Relaxed structures: F-43m GaP(110) on I4/mmm Ba2ZrO4(001)

5 cells of GaP(110) on 6 of Ba2ZrO4(001), with [1-11] along [2-10]; the film is strained by +3.2% and −2.7% in the plane and −0.6% along its normal. The learned potential PET-MAD placed the film on the substrate, for up to three pairs of terminations. DFT then relaxed up to 6 Å on each side of the interface, with the rest of the substrate held and the rest of the film rigid, and the same atoms of each slab alone.

The interface (36 Ba, 50 Ga, 72 O, 50 P and 18 Zr atoms), relaxed in r2SCAN+rVV10:
226
Lattice="4.1816 8.3632 0 -8.3632 8.3632 0 0 0 51.2" pbc="T T F"
O -0.012 4.186 6.576
O -4.193 8.367 6.576
O -0.012 8.367 6.576
O 4.17 8.367 6.576
O -4.193 12.549 6.576
O -0.012 12.549 6.576
Ba -2.087 2.093 6.694
Ba -6.269 6.275 6.694
Ba -2.087 6.275 6.694
Ba 2.094 6.275 6.694
Ba -6.269 10.457 6.694
Ba -2.087 10.457 6.694
Zr -0.003 0.002 8.64
O -0.007 2.093 8.646
Zr -4.185 4.184 8.64
O -2.096 4.179 8.644
Zr -0.003 4.184 8.64
O 2.086 4.179 8.644
O -4.188 6.275 8.646
O -0.007 6.275 8.646
O -6.277 8.36 8.644
Zr -4.185 8.366 8.64
O -2.095 8.36 8.644
Zr -0.003 8.366 8.64
O 2.086 8.36 8.644
O -4.188 10.457 8.646
O -0.007 10.457 8.646
Zr -4.185 12.547 8.64
O -2.095 12.542 8.644
O -4.188 14.638 8.646
Ba -2.094 6.273 10.649
Ba 2.088 6.273 10.649
Ba -6.276 10.454 10.649
Ba -2.094 10.454 10.649
Ba 2.088 10.454 10.649
Ba -2.094 14.636 10.649
O -0.005 0.008 10.791
O -4.187 4.19 10.791
O -0.005 4.19 10.791
O -4.187 8.371 10.791
O -0.006 8.371 10.791
O -4.187 12.553 10.791
O -2.091 2.091 13.254
O -6.272 6.272 13.254
O -2.091 6.272 13.254
O 2.091 6.272 13.254
O -6.272 10.454 13.254
O -2.091 10.454 13.254
Ba 0 0 13.39
Ba -4.182 4.182 13.39
Ba 0 4.182 13.39
Ba -4.182 8.363 13.39
Ba 0 8.363 13.39
Ba -4.182 12.545 13.39
Zr -2.091 2.091 15.372
O 0 2.091 15.372
O -2.091 4.182 15.372
O 2.091 4.182 15.372
Zr -6.272 6.272 15.372
O -4.182 6.272 15.372
Zr -2.091 6.272 15.372
O 0 6.272 15.372
Zr 2.091 6.272 15.372
O -6.272 8.363 15.372
O -2.091 8.363 15.372
O 2.091 8.363 15.372
Zr -6.272 10.454 15.372
O -4.182 10.454 15.372
Zr -2.091 10.454 15.372
O 0 10.454 15.372
O -2.091 12.545 15.372
O -4.182 14.636 15.372
Ba 0 0 17.355
Ba -4.182 4.182 17.355
Ba 0 4.182 17.355
Ba -4.182 8.363 17.355
Ba 0 8.363 17.355
Ba -4.182 12.545 17.355
O -2.091 2.091 17.491
O -6.272 6.272 17.491
O -2.091 6.272 17.491
O 2.091 6.272 17.491
O -6.272 10.454 17.491
O -2.091 10.454 17.491
O 0.047 8.246 19.934
O -4.352 12.521 19.94
O 0.004 0.116 19.989
O 0.039 4.097 20.009
O -4.024 4.253 19.961
O -4.177 8.31 19.962
Ba -6.26 6.309 20.127
Ba -2.16 6.318 20.11
Ba 2.161 6.335 20.108
Ba -6.222 10.385 20.1
Ba -2.122 10.448 20.12
Ba 2.057 10.392 20.098
O -0.001 10.439 21.95
O -2.085 12.549 21.939
Zr 0.003 4.17 21.963
O -4.199 10.461 22
O -4.164 14.636 21.986
Zr -4.177 4.181 22.102
Zr -0.01 8.349 22.082
O -6.265 8.379 22.1
Zr -4.176 8.367 22.146
O -2.086 8.361 22.07
O 2.106 8.367 22.068
Zr -4.204 12.559 22.092
O 0.008 6.216 22.227
O -4.184 6.272 22.189
Zr -8.355 8.372 22.189
O -2.038 4.179 22.252
O 0.012 2.144 22.416
O 2.036 4.2 22.369
O 0.106 8.438 24.088
Ba 1.943 10.439 24.104
Ba -2.085 10.527 24.129
O -0.092 12.351 24.128
O -3.979 12.474 24.094
Ba -2.159 14.545 24.109
Ba 2.009 6.396 24.216
O -4.165 8.574 24.167
Ba -6.09 10.404 24.182
O -4.176 16.425 24.175
Ba -2.106 6.345 24.252
O -0.357 4.75 25.299
Ga -0.182 4.124 26.996
P -0.452 8.682 27.133
P -1.248 1.992 27.184
P -3.79 7.016 27.187
P -6.225 12.011 27.161
P -2.885 13.688 27.238
Ga -2.626 8.887 27.813
Ga 0.732 10.557 27.754
Ga -5.096 13.877 27.791
Ga -5.962 7.231 27.854
P -0.848 5.38 29.044
Ga -0.704 0.888 29.164
Ga -3.129 5.855 29.161
P 2.439 7.138 29.218
Ga 0.103 7.507 29.152
Ga -5.728 10.94 29.179
Ga -2.327 12.54 29.23
P -6.76 8.835 29.273
P -3.424 10.475 29.274
P -0.035 12.137 29.255
P -1.286 2.092 31.124
Ga -0.282 4.228 31.057
P -3.79 7.082 31.109
P -0.452 8.755 31.113
P -6.334 12.131 31.129
P -2.975 13.797 31.132
Ga -5.291 14.231 31.142
Ga -6.098 7.532 31.162
Ga -2.758 9.191 31.167
Ga 0.589 10.862 31.161
Ga -0.68 0.851 33.038
P -0.883 5.437 33.038
Ga -3.19 5.869 33.038
P 2.463 7.11 33.038
Ga 0.156 7.541 33.038
P -6.737 8.783 33.038
P -3.392 10.455 33.038
Ga -5.698 10.887 33.038
P -0.046 12.128 33.038
Ga -2.353 12.559 33.038
P -1.301 2.092 34.947
Ga -0.262 4.196 34.948
P -3.81 7.11 34.947
Ga -6.117 7.541 34.948
P -0.464 8.783 34.947
Ga -2.771 9.214 34.948
Ga 0.574 10.887 34.948
P -6.319 12.128 34.947
P -2.973 13.801 34.947
Ga -5.28 14.232 34.948
Ga -0.68 0.851 36.857
P -0.883 5.437 36.857
Ga -3.19 5.869 36.857
P 2.463 7.11 36.857
Ga 0.156 7.541 36.857
P -6.737 8.783 36.857
P -3.392 10.455 36.857
Ga -5.698 10.887 36.857
P -0.046 12.128 36.857
Ga -2.353 12.559 36.857
P -1.301 2.092 38.766
Ga -0.262 4.196 38.766
P -3.81 7.11 38.766
Ga -6.117 7.541 38.766
P -0.464 8.783 38.766
Ga -2.771 9.214 38.766
Ga 0.574 10.887 38.766
P -6.319 12.128 38.766
P -2.973 13.801 38.766
Ga -5.28 14.232 38.766
Ga -0.673 0.841 40.652
P -0.872 5.419 40.687
Ga -3.182 5.859 40.652
P 2.474 7.092 40.687
Ga 0.164 7.532 40.652
P -6.726 8.764 40.687
P -3.381 10.437 40.687
Ga -5.691 10.877 40.652
P -0.035 12.11 40.687
Ga -2.345 12.55 40.652
P -1.303 2.101 42.567
P -3.812 7.119 42.567
P -0.467 8.791 42.567
P -6.321 12.137 42.567
P -2.975 13.809 42.567
Ga -0.261 4.202 42.653
Ga -6.116 7.547 42.653
Ga -2.77 9.22 42.653
Ga 0.575 10.892 42.653
Ga -5.279 14.238 42.653
Ga -0.508 0.513 44.062
Ga -3.017 5.531 44.062
Ga 0.328 7.204 44.062
Ga -5.526 10.549 44.062
Ga -2.181 12.222 44.062
P -0.82 5.318 44.674
P 2.526 6.99 44.674
P -6.674 8.663 44.674
P -3.329 10.336 44.674
P 0.017 12.008 44.674

The strained slab of F-43m GaP(110) alone (50 Ga and 50 P atoms), relaxed in r2SCAN+rVV10:
100
Lattice="4.1816 8.3632 0 -8.3632 8.3632 0 0 0 30.72" pbc="T T F"
P -1.225 1.96 6.588
P -3.734 6.978 6.588
P -0.389 8.651 6.589
P -6.243 11.996 6.588
P -2.897 13.669 6.588
Ga -0.076 3.846 7.201
Ga -5.932 7.192 7.201
Ga -2.586 8.864 7.201
Ga 0.76 10.538 7.201
Ga -5.095 13.882 7.201
Ga -0.667 0.844 8.611
Ga -3.175 5.862 8.611
Ga 0.17 7.534 8.611
Ga -5.684 10.88 8.611
Ga -2.339 12.553 8.611
P -0.872 5.433 8.696
P 2.474 7.106 8.695
P -6.725 8.778 8.695
P -3.38 10.451 8.697
P -0.035 12.124 8.697
P -1.278 2.062 10.577
Ga -0.242 4.172 10.611
P -3.788 7.079 10.577
Ga -6.096 7.518 10.611
P -0.442 8.752 10.577
Ga -2.751 9.191 10.612
Ga 0.595 10.863 10.611
P -6.296 12.098 10.576
P -2.95 13.769 10.577
Ga -5.259 14.209 10.611
Ga -0.668 0.838 12.497
P -0.87 5.425 12.496
Ga -3.177 5.856 12.497
P 2.475 7.098 12.496
Ga 0.168 7.529 12.497
P -6.724 8.77 12.496
P -3.379 10.443 12.496
Ga -5.686 10.874 12.497
P -0.034 12.115 12.496
Ga -2.341 12.547 12.497
P -1.288 2.079 14.406
Ga -0.25 4.183 14.406
P -3.797 7.098 14.406
Ga -6.104 7.529 14.406
P -0.452 8.77 14.406
Ga -2.759 9.201 14.406
Ga 0.587 10.874 14.406
P -6.306 12.115 14.406
P -2.961 13.788 14.406
Ga -5.268 14.219 14.406
Ga -0.668 0.838 16.315
P -0.87 5.425 16.315
Ga -3.177 5.856 16.315
P 2.475 7.098 16.315
Ga 0.168 7.529 16.315
P -6.724 8.77 16.315
P -3.379 10.443 16.315
Ga -5.686 10.874 16.315
P -0.034 12.115 16.315
Ga -2.341 12.547 16.315
P -1.288 2.079 18.225
Ga -0.25 4.183 18.225
P -3.797 7.098 18.225
Ga -6.104 7.529 18.225
P -0.452 8.77 18.225
Ga -2.759 9.201 18.225
Ga 0.587 10.874 18.225
P -6.306 12.115 18.225
P -2.961 13.788 18.225
Ga -5.268 14.219 18.225
Ga -0.66 0.828 20.11
P -0.859 5.406 20.145
Ga -3.169 5.846 20.11
P 2.486 7.079 20.145
Ga 0.176 7.519 20.11
P -6.713 8.752 20.145
P -3.368 10.424 20.145
Ga -5.678 10.864 20.11
P -0.023 12.097 20.145
Ga -2.333 12.537 20.11
P -1.29 2.088 22.026
P -3.799 7.106 22.026
P -0.454 8.779 22.026
P -6.308 12.124 22.026
P -2.963 13.797 22.026
Ga -0.249 4.189 22.111
Ga -6.103 7.534 22.111
Ga -2.758 9.207 22.111
Ga 0.588 10.88 22.111
Ga -5.267 14.225 22.111
Ga -0.495 0.501 23.52
Ga -3.004 5.519 23.52
Ga 0.341 7.191 23.52
Ga -5.513 10.537 23.52
Ga -2.168 12.209 23.52
P -0.807 5.305 24.132
P 2.538 6.978 24.132
P -6.661 8.65 24.132
P -3.316 10.323 24.132
P 0.029 11.996 24.132
